Relaxed crystal structures

ErInF6 (Fm-3m), relaxed in r2SCAN+rVV10:
{"group": "Fm-3m", "cell": {"a": 8.41}, "sites": [["Er", "4a", 0, 0, 0], ["In", "4b", 0.5, 0.5, 0.5], ["F", "24e", 0.2541, 0, 0]]}

CuIrF6 (R-3), relaxed in r2SCAN+rVV10:
{"group": "R-3", "cell": {"a": 4.86, "c": 13.773}, "sites": [["Cu", "3a", 0, 0, 0], ["Ir", "3b", 0, 0, 0.5], ["F", "18f", 0.0055, 0.3427, 0.2484]]}

SrSiF6 (R-3m), relaxed in r2SCAN+rVV10:
{"group": "R-3m", "cell": {"a": 6.923, "c": 6.609}, "sites": [["Sr", "3a", 0, 0, 0], ["Si", "3b", 0, 0, 0.5], ["F", "18h", 0.1136, 0.8864, 0.6518]]}

SrSiF6 (Fm-3m), relaxed in r2SCAN+rVV10:
{"group": "Fm-3m", "cell": {"a": 8.173}, "sites": [["Sr", "4a", 0, 0, 0], ["Si", "4b", 0.5, 0.5, 0.5], ["F", "24e", 0.2931, 0, 0]]}
